Relaxed structures from a DFT study of an adlayer of Cp on Si-terminated TiSi(210) (axes b < c < a)

They can include metastable forms and reference structures, such as a clean host or a free molecule. Learned potentials proposed many of the starting structures, and made any amorphous part.

A slab (C20H20Si32Ti32), relaxed in rev-vdW-DF2 with the first 36 atoms held:
104
Lattice="10.9641 0 0 -4.5495 8.8918 0 0 0 27.5" pbc="T T F"
Si -0.157 1.901 6
Si 4.657 3.206 6
Si -2.432 6.347 6
Si 2.382 7.652 6
Ti 2.087 3.151 6.142
Ti 6.984 4.295 6.142
Ti -0.188 7.597 6.142
Ti 4.709 8.741 6.142
Ti 1.447 0.019 6.636
Ti 6.344 1.162 6.636
Ti -0.828 4.465 6.636
Ti 4.069 5.608 6.636
Si 3.774 1.107 6.778
Si 8.588 2.413 6.778
Si 1.499 5.553 6.778
Si 6.313 6.859 6.778
Si 8.401 0.67 8.426
Si 2.251 1.975 8.426
Si 6.126 5.116 8.426
Si -0.024 6.421 8.426
Ti -0.319 1.92 8.568
Ti 4.578 3.064 8.568
Ti -2.594 6.366 8.568
Ti 2.303 7.51 8.568
Ti 7.73 3.234 9.062
Ti 1.663 4.377 9.062
Ti 5.455 7.68 9.062
Ti -0.612 8.823 9.062
Si 6.182 1.181 9.204
Si -0.907 4.322 9.204
Si 3.907 5.627 9.204
Si -3.182 8.768 9.204
Si -0.155 0.744 10.852
Si 3.72 3.885 10.852
Si -2.43 5.19 10.852
Si 1.445 8.331 10.852
Ti 8.253 0.64 11.034
Ti 2.139 1.881 11.027
Ti 5.969 5.101 11.015
Ti -0.139 6.327 11.04
Ti 5.36 2.035 11.418
Ti 3.114 6.483 11.408
Ti -2.955 7.608 11.436
Ti -0.716 3.153 11.466
Si 7.666 3.088 11.673
Si 3.784 0.019 11.76
Si 1.502 4.471 11.764
Si 5.427 7.518 11.751
Ti -0.26 0.654 13.347
Ti -2.521 5.083 13.348
Ti 1.314 8.323 13.349
Ti 3.581 3.853 13.355
Si 6.161 3.873 13.447
Si 1.259 2.744 13.473
Si -1.013 7.207 13.508
Si 3.89 8.271 13.504
Si 2.683 6.188 13.887
Si 5.133 1.781 13.958
Ti 7.807 1.792 13.98
Si -3.311 7.569 13.988
Si -0.999 3.103 14.071
Ti 5.473 6.199 14.37
Ti 2.753 0.848 14.499
Ti 0.344 5.254 14.6
H 7.432 2.69 15.832
H 2.168 3.408 15.993
H 0.287 1.465 16.145
H -1.555 7.072 16.088
C 2.35 2.373 16.237
H 3.761 4.399 16.174
H 5.803 0.606 16.318
C 1.358 1.352 16.295
C 7.748 1.713 16.266
C 4.518 5.167 16.255
H 6.374 3.949 16.426
C 5.904 4.925 16.386
C -0.813 6.338 16.35
C 4.303 6.573 16.365
H 3.36 7.106 16.409
H 1.085 7.537 16.434
C 0.572 6.586 16.52
C 5.567 7.191 16.531
C 3.593 1.812 16.601
H -2.019 4.464 16.553
C -1.056 4.966 16.567
C 6.552 6.166 16.554
C 2.011 0.163 16.695
H 4.534 2.34 16.718
H 7.613 6.279 16.732
H 5.711 8.258 16.671
C 6.766 0.779 16.78
C 3.386 0.446 16.874
C 0.181 4.361 16.889
C 1.186 5.355 16.858
H -3.034 8.128 16.946
H 2.221 5.224 17.148
C 8.828 1.705 17.224
H 9.684 2.364 17.207
H 0.332 3.334 17.187
H -0.417 8.65 17.246
C 7.28 0.173 17.914
C 8.556 0.758 18.196
H 2.256 8.273 18.494
H 9.202 0.495 19.033

A slab (C20H20Si32Ti32), relaxed in rev-vdW-DF2 with the first 36 atoms held:
104
Lattice="10.9641 0 0 -4.5495 8.8918 0 0 0 27.5" pbc="T T F"
Si -0.157 1.901 6
Si 4.657 3.206 6
Si -2.432 6.347 6
Si 2.382 7.652 6
Ti 2.087 3.151 6.142
Ti 6.984 4.295 6.142
Ti -0.188 7.597 6.142
Ti 4.709 8.741 6.142
Ti 1.447 0.019 6.636
Ti 6.344 1.162 6.636
Ti -0.828 4.465 6.636
Ti 4.069 5.608 6.636
Si 3.774 1.107 6.778
Si 8.588 2.413 6.778
Si 1.499 5.553 6.778
Si 6.313 6.859 6.778
Si 8.401 0.67 8.426
Si 2.251 1.975 8.426
Si 6.126 5.116 8.426
Si -0.024 6.421 8.426
Ti -0.319 1.92 8.568
Ti 4.578 3.064 8.568
Ti -2.594 6.366 8.568
Ti 2.303 7.51 8.568
Ti 7.73 3.234 9.062
Ti 1.663 4.377 9.062
Ti 5.455 7.68 9.062
Ti -0.612 8.823 9.062
Si 6.182 1.181 9.204
Si -0.907 4.322 9.204
Si 3.907 5.627 9.204
Si -3.182 8.768 9.204
Si -0.155 0.744 10.852
Si 3.72 3.885 10.852
Si -2.43 5.19 10.852
Si 1.445 8.331 10.852
Ti 8.253 0.649 11.036
Ti 2.139 1.881 11.023
Ti 5.97 5.098 11.016
Ti -0.139 6.328 11.036
Ti 5.362 2.034 11.435
Ti 3.114 6.484 11.412
Ti -2.952 7.607 11.432
Ti -0.714 3.157 11.467
Si 7.667 3.092 11.684
Si 5.437 7.516 11.744
Si 3.786 0.02 11.758
Si 1.505 4.475 11.761
Ti -0.251 0.666 13.339
Ti -2.519 5.09 13.35
Ti 1.315 8.315 13.339
Ti 3.588 3.852 13.359
Si 1.261 2.754 13.459
Si 6.166 3.88 13.472
Si -1.009 7.209 13.502
Si 3.89 8.278 13.457
Si 2.731 6.201 13.911
Si 5.168 1.776 13.999
Ti 7.819 1.816 14.029
Si -3.3 7.588 13.982
Si -0.985 3.126 14.089
Ti 5.491 6.222 14.396
Ti 2.769 0.871 14.479
Ti 0.383 5.289 14.593
H 8.428 0.533 15.688
H 2.172 3.449 15.942
H 0.301 1.497 16.109
H -1.46 7.162 16.075
C 2.356 2.416 16.193
H 3.862 4.386 16.239
C 7.949 1.346 16.28
C 1.37 1.389 16.269
C 4.616 5.159 16.305
C -0.728 6.418 16.34
H 6.508 3.961 16.364
C 6.012 4.93 16.376
C 4.384 6.56 16.445
H 1.185 7.593 16.438
H 5.867 0.567 16.49
C 6.642 6.183 16.54
C 0.662 6.645 16.506
H 3.429 7.069 16.521
C 3.601 1.866 16.558
H -1.96 4.553 16.555
C -0.994 5.052 16.564
C 5.642 7.194 16.575
C 2.029 0.209 16.684
H 4.543 2.394 16.662
H 7.707 6.314 16.682
H 5.787 8.259 16.733
C 1.255 5.405 16.846
C 3.403 0.502 16.853
C 6.674 1.139 16.925
C 0.233 4.43 16.888
H -3.004 8.172 16.949
H -1.185 2.365 17.084
H 2.287 5.251 17.135
C 8.735 2.115 17.212
H 0.368 3.404 17.197
H -0.397 8.713 17.23
C 6.658 1.839 18.121
C 7.944 2.444 18.3
H 5.816 1.929 18.806
H 8.245 3.056 19.15

A slab (C25H25Si32Ti32), relaxed in rev-vdW-DF2 with the first 36 atoms held:
114
Lattice="10.9641 0 0 -4.5495 8.8918 0 0 0 27.5" pbc="T T F"
Si -0.157 1.901 6
Si 4.657 3.206 6
Si -2.432 6.347 6
Si 2.382 7.652 6
Ti 2.087 3.151 6.142
Ti 6.984 4.295 6.142
Ti -0.188 7.597 6.142
Ti 4.709 8.741 6.142
Ti 1.447 0.019 6.636
Ti 6.344 1.162 6.636
Ti -0.828 4.465 6.636
Ti 4.069 5.608 6.636
Si 3.774 1.107 6.778
Si 8.588 2.413 6.778
Si 1.499 5.553 6.778
Si 6.313 6.859 6.778
Si 8.401 0.67 8.426
Si 2.251 1.975 8.426
Si 6.126 5.116 8.426
Si -0.024 6.421 8.426
Ti -0.319 1.92 8.568
Ti 4.578 3.064 8.568
Ti -2.594 6.366 8.568
Ti 2.303 7.51 8.568
Ti 7.73 3.234 9.062
Ti 1.663 4.377 9.062
Ti 5.455 7.68 9.062
Ti -0.612 8.823 9.062
Si 6.182 1.181 9.204
Si -0.907 4.322 9.204
Si 3.907 5.627 9.204
Si -3.182 8.768 9.204
Si -0.155 0.744 10.852
Si 3.72 3.885 10.852
Si -2.43 5.19 10.852
Si 1.445 8.331 10.852
Ti 8.234 0.666 11.009
Ti 2.16 1.85 11.021
Ti 5.978 5.106 11.022
Ti -0.126 6.304 11.055
Ti 5.361 2.028 11.391
Ti -0.667 3.163 11.369
Ti 3.06 6.453 11.544
Ti -3.018 7.59 11.51
Si 5.368 7.548 11.595
Si 7.707 3.07 11.721
Si 1.506 4.421 11.718
Si -0.775 8.857 11.736
Ti -0.165 0.491 13.344
Ti 3.578 3.878 13.322
Si 1.274 2.674 13.413
Si 6.188 3.894 13.419
Ti -2.49 5.054 13.373
Ti 1.302 8.348 13.394
Si 3.884 8.37 13.39
Si -1.021 7.165 13.488
Ti 5.564 6.311 13.719
Si -1.112 2.876 13.788
Si 5.082 1.859 13.894
Ti 0.533 5.187 14.235
Ti 2.851 0.81 14.263
Si 2.9 6.234 14.291
Ti 7.627 1.786 14.381
Si -3.255 7.472 14.56
H 4.954 4.136 15.534
H 4.847 6.958 15.636
H -0.72 8.603 15.606
H 1.835 1.794 15.714
H -1.98 4.442 15.908
C -0.939 4.75 15.999
C 4.059 6.206 15.968
H 1.686 8.562 16.008
C 6.808 0.585 16.152
H 0.213 2.815 16.17
C 0.203 3.898 16.159
C -0.508 6.077 16.215
C 8.214 0.694 16.332
C 6.247 1.884 16.329
C 4.644 4.861 16.283
H -1.166 6.929 16.293
H 4.398 8.796 16.297
C 3.459 0.343 16.444
C 2.666 1.549 16.413
H 5.187 2.113 16.407
C 1.327 4.715 16.411
H 6.44 6.47 16.353
H -0.109 0.35 16.536
C 0.872 6.062 16.46
C 8.513 2.041 16.618
C 7.309 2.784 16.586
H 2.335 4.368 16.603
C 7.267 7.175 16.565
H 1.473 6.91 16.749
H 7.186 3.846 16.781
H 9.487 2.417 16.896
C -4.192 8.461 17.134
C 3.712 6.715 17.34
C 4.666 4.659 17.632
H 3.297 7.688 17.566
C 3.981 0.197 17.735
C 2.688 2.083 17.72
H -2.614 5.527 17.742
C -3.023 6.532 17.734
H 2.096 2.922 18.075
H 5.017 3.762 18.139
H 0.121 8.313 18.059
C 4.095 5.81 18.281
C 3.497 1.262 18.52
C -3.867 8.54 18.451
C -3.164 7.329 18.828
H 0.479 0.487 19.114
H 3.993 5.941 19.358
H 3.715 1.421 19.576
H -2.819 7.093 19.834

A slab (C25H25Si32Ti32), relaxed in rev-vdW-DF2 with the first 36 atoms held:
114
Lattice="10.9641 0 0 -4.5495 8.8918 0 0 0 27.5" pbc="T T F"
Si -0.157 1.901 6
Si 4.657 3.206 6
Si -2.432 6.347 6
Si 2.382 7.652 6
Ti 2.087 3.151 6.142
Ti 6.984 4.295 6.142
Ti -0.188 7.597 6.142
Ti 4.709 8.741 6.142
Ti 1.447 0.019 6.636
Ti 6.344 1.162 6.636
Ti -0.828 4.465 6.636
Ti 4.069 5.608 6.636
Si 3.774 1.107 6.778
Si 8.588 2.413 6.778
Si 1.499 5.553 6.778
Si 6.313 6.859 6.778
Si 8.401 0.67 8.426
Si 2.251 1.975 8.426
Si 6.126 5.116 8.426
Si -0.024 6.421 8.426
Ti -0.319 1.92 8.568
Ti 4.578 3.064 8.568
Ti -2.594 6.366 8.568
Ti 2.303 7.51 8.568
Ti 7.73 3.234 9.062
Ti 1.663 4.377 9.062
Ti 5.455 7.68 9.062
Ti -0.612 8.823 9.062
Si 6.182 1.181 9.204
Si -0.907 4.322 9.204
Si 3.907 5.627 9.204
Si -3.182 8.768 9.204
Si -0.155 0.744 10.852
Si 3.72 3.885 10.852
Si -2.43 5.19 10.852
Si 1.445 8.331 10.852
Ti 8.235 0.664 11.014
Ti 2.158 1.851 11.018
Ti 5.979 5.104 11.025
Ti -0.127 6.306 11.054
Ti 5.364 2.03 11.385
Ti -0.668 3.166 11.364
Ti 3.057 6.451 11.547
Ti -3.019 7.591 11.514
Si 5.365 7.545 11.598
Si 7.71 3.068 11.727
Si 1.503 4.419 11.716
Si -0.777 8.863 11.738
Ti -0.169 0.481 13.345
Ti 3.577 3.877 13.317
Si 1.256 2.668 13.405
Si 6.189 3.887 13.429
Ti -2.484 5.049 13.377
Ti 1.301 8.342 13.392
Si 3.88 8.364 13.402
Si -1.023 7.174 13.485
Ti 5.564 6.307 13.722
Si -1.148 2.844 13.764
Si 5.068 1.847 13.878
Ti 0.522 5.187 14.214
Ti 2.818 0.806 14.282
Si 2.885 6.225 14.291
Ti 7.602 1.764 14.414
Si -3.247 7.475 14.552
H 4.913 4.106 15.528
H 2.295 2.258 15.613
H -0.564 8.803 15.598
H 4.816 6.929 15.656
H -2.027 4.45 15.834
C -0.984 4.756 15.934
C 4.025 6.179 15.975
H 1.683 8.532 16.05
H 0.173 2.809 16.124
C 0.151 3.894 16.123
C 6.796 0.56 16.195
C -0.55 6.082 16.173
H -1.196 6.946 16.227
C 4.592 4.824 16.281
H 6.413 6.436 16.297
H 4.392 8.787 16.335
C 3.419 0.395 16.431
C 8.202 0.68 16.367
C 2.699 1.648 16.449
C 6.225 1.853 16.371
H 5.162 2.072 16.442
C 1.269 4.706 16.412
H -0.09 0.329 16.527
C 0.821 6.055 16.455
C 7.244 7.132 16.526
C 8.492 2.032 16.644
C 7.279 2.763 16.617
H 2.271 4.361 16.637
H 7.148 3.825 16.806
H 1.421 6.897 16.766
H 9.464 2.42 16.912
C -4.221 8.407 17.118
C 3.668 6.676 17.348
C 4.59 4.604 17.627
H 3.266 7.654 17.579
H -2.676 5.443 17.688
C -3.087 6.448 17.698
C 3.775 0.091 17.761
C 2.592 2.049 17.788
H 4.921 3.697 18.13
H -0.202 8.117 18.082
H 2.041 2.91 18.154
C 4.025 5.755 18.282
C -3.954 8.434 18.449
C 3.266 1.103 18.587
C -3.278 7.204 18.811
H 0.37 0.359 19.132
H 3.911 5.874 19.359
H 3.335 1.128 19.674
H -2.978 6.927 19.823

A slab (C25H25Si32Ti32), relaxed in rev-vdW-DF2 with the first 36 atoms held:
114
Lattice="10.9641 0 0 -4.5495 8.8918 0 0 0 27.5" pbc="T T F"
Si -0.157 1.901 6
Si 4.657 3.206 6
Si -2.432 6.347 6
Si 2.382 7.652 6
Ti 2.087 3.151 6.142
Ti 6.984 4.295 6.142
Ti -0.188 7.597 6.142
Ti 4.709 8.741 6.142
Ti 1.447 0.019 6.636
Ti 6.344 1.162 6.636
Ti -0.828 4.465 6.636
Ti 4.069 5.608 6.636
Si 3.774 1.107 6.778
Si 8.588 2.413 6.778
Si 1.499 5.553 6.778
Si 6.313 6.859 6.778
Si 8.401 0.67 8.426
Si 2.251 1.975 8.426
Si 6.126 5.116 8.426
Si -0.024 6.421 8.426
Ti -0.319 1.92 8.568
Ti 4.578 3.064 8.568
Ti -2.594 6.366 8.568
Ti 2.303 7.51 8.568
Ti 7.73 3.234 9.062
Ti 1.663 4.377 9.062
Ti 5.455 7.68 9.062
Ti -0.612 8.823 9.062
Si 6.182 1.181 9.204
Si -0.907 4.322 9.204
Si 3.907 5.627 9.204
Si -3.182 8.768 9.204
Si -0.155 0.744 10.852
Si 3.72 3.885 10.852
Si -2.43 5.19 10.852
Si 1.445 8.331 10.852
Ti 8.226 0.689 11.012
Ti 2.177 1.839 11.027
Ti 5.968 5.138 11.007
Ti -0.105 6.281 11.037
Ti 5.351 2.005 11.483
Ti -0.722 3.147 11.495
Ti 3.043 6.458 11.504
Ti -3.025 7.575 11.508
Si 5.344 7.576 11.578
Si 7.666 3.103 11.673
Si 1.511 4.407 11.695
Si -0.763 8.801 11.683
Ti -0.187 0.629 13.32
Ti 3.605 4.037 13.329
Ti -2.408 5.046 13.33
Si 1.353 2.7 13.431
Si 6.204 4.012 13.387
Ti 1.353 8.441 13.397
Si 3.949 8.358 13.412
Si -0.87 7.131 13.535
Ti 5.682 6.391 13.689
Ti 2.946 0.805 13.964
Ti 7.75 1.892 14.11
Si 5.067 2.035 14.051
Si -0.909 3.099 14.117
Ti 0.674 5.178 14.135
Si -3.138 7.598 14.194
Si 3.072 6.343 14.499
C 6.722 0.617 15.725
H 5.959 6.505 15.662
H 1.581 8.577 15.674
H 1.914 0.972 15.82
C 6.106 1.94 15.802
H 1.927 4.231 15.784
C 6.871 7.146 15.89
H 10.6 0.386 16.032
H 0.628 6.585 16.124
C 8.059 0.751 16.17
C 7.151 2.853 16.218
C 2.937 0.928 16.259
H 5.101 2.051 16.31
C 0.953 4.359 16.282
H 4.222 8.852 16.32
H 7 3.909 16.402
H 4.859 4.563 16.402
H 4.392 7.19 16.398
H -1.276 7.6 16.395
C 8.309 2.112 16.478
C 0.327 5.616 16.531
C 3.574 6.453 16.468
C 6.441 8.409 16.564
C -1.079 8.589 16.792
H 9.245 2.517 16.855
H 7.972 5.4 16.865
C 4.189 5.191 16.986
C 7.5 6.367 16.994
H 3.037 3.001 17.114
C 3.339 1.965 17.169
C 0.45 3.425 17.236
H 0.752 2.384 17.319
C -0.54 5.444 17.628
C 2.727 6.909 17.607
H 2.148 7.825 17.623
C -4.213 8.341 17.887
C -0.331 8.883 17.926
C -0.439 4.108 18.073
H -1.121 6.228 18.099
C 4.118 1.39 18.174
C -3.581 7.066 18.155
C 3.801 5.002 18.277
H 0.207 8.165 18.541
H 0.185 0.237 18.625
C 2.902 6.066 18.662
H -0.992 3.678 18.908
H 4.111 4.185 18.926
H 4.595 1.921 18.998
H -3.226 6.744 19.133
H 2.44 6.169 19.643

A slab (C25H25Si32Ti32), relaxed in rev-vdW-DF2 with the first 36 atoms held:
114
Lattice="10.9641 0 0 -4.5495 8.8918 0 0 0 27.5" pbc="T T F"
Si -0.157 1.901 6
Si 4.657 3.206 6
Si -2.432 6.347 6
Si 2.382 7.652 6
Ti 2.087 3.151 6.142
Ti 6.984 4.295 6.142
Ti -0.188 7.597 6.142
Ti 4.709 8.741 6.142
Ti 1.447 0.019 6.636
Ti 6.344 1.162 6.636
Ti -0.828 4.465 6.636
Ti 4.069 5.608 6.636
Si 3.774 1.107 6.778
Si 8.588 2.413 6.778
Si 1.499 5.553 6.778
Si 6.313 6.859 6.778
Si 8.401 0.67 8.426
Si 2.251 1.975 8.426
Si 6.126 5.116 8.426
Si -0.024 6.421 8.426
Ti -0.319 1.92 8.568
Ti 4.578 3.064 8.568
Ti -2.594 6.366 8.568
Ti 2.303 7.51 8.568
Ti 7.73 3.234 9.062
Ti 1.663 4.377 9.062
Ti 5.455 7.68 9.062
Ti -0.612 8.823 9.062
Si 6.182 1.181 9.204
Si -0.907 4.322 9.204
Si 3.907 5.627 9.204
Si -3.182 8.768 9.204
Si -0.155 0.744 10.852
Si 3.72 3.885 10.852
Si -2.43 5.19 10.852
Si 1.445 8.331 10.852
Ti 8.226 0.699 11.023
Ti 2.174 1.822 11.02
Ti 5.962 5.145 11.02
Ti -0.105 6.287 11.032
Ti 5.338 2.001 11.473
Ti -0.739 3.153 11.54
Ti 3.036 6.448 11.493
Ti -3.043 7.579 11.523
Si 1.52 4.358 11.58
Si 5.331 7.586 11.611
Si 7.65 3.107 11.7
Si -0.774 8.799 11.676
Ti 3.575 4.011 13.308
Ti -2.501 5.13 13.325
Ti -0.228 0.653 13.361
Si 1.338 2.717 13.411
Si 6.175 4.007 13.424
Si 3.901 8.329 13.428
Ti 1.316 8.389 13.395
Si -0.946 7.174 13.54
Ti 0.659 5.267 13.679
Ti 5.6 6.382 13.763
Ti 2.925 0.811 13.958
Si 5.074 2.015 14.04
Ti 7.744 1.851 14.158
Si -3.232 7.602 14.242
Si -0.941 3.207 14.251
Si 2.964 6.274 14.482
H 0.651 4.932 15.612
H 1.403 8.536 15.621
C 6.629 0.515 15.701
H 5.483 6.956 15.685
H 10.512 0.714 15.845
H 2.026 1.008 15.83
C 6.146 1.886 15.815
C -0.205 4.218 15.85
C 6.514 7.386 15.912
H -1.826 5.792 16.071
C 7.963 0.488 16.174
C 3.056 1.046 16.257
H 5.136 2.119 16.25
C 7.26 2.675 16.286
H 2.418 4.899 16.336
H 4.024 8.494 16.311
C 6.376 8.773 16.422
C 8.335 1.803 16.538
H 7.227 3.734 16.513
C 2.832 5.906 16.515
C -1.239 5.017 16.559
H -1.181 7.747 16.694
H 1.163 2.639 16.767
H 3.183 3.227 16.852
C 0.37 3.359 16.923
H 9.288 2.089 16.972
H 4.936 5.194 16.994
C -1.023 8.78 16.992
C 3.414 2.189 17.071
H 7.266 5.583 17.067
C 7.103 6.654 17.053
H 0.912 6.972 17.118
C 4.094 5.819 17.284
C 1.943 6.731 17.362
C -4.087 8.842 17.688
C -1.245 4.68 17.878
C 4.18 0.315 18.136
C -0.244 3.655 18.102
C -3.652 7.521 18.083
C 4.093 1.74 18.199
H 0.564 0.846 18.297
C 3.97 6.559 18.423
C 2.635 7.127 18.468
H -1.883 5.111 18.649
H 0.12 8.568 18.868
H 4.521 2.374 18.976
H -0.028 3.194 19.066
H -3.227 7.276 19.056
H 4.738 6.699 19.182
H 2.263 7.773 19.263
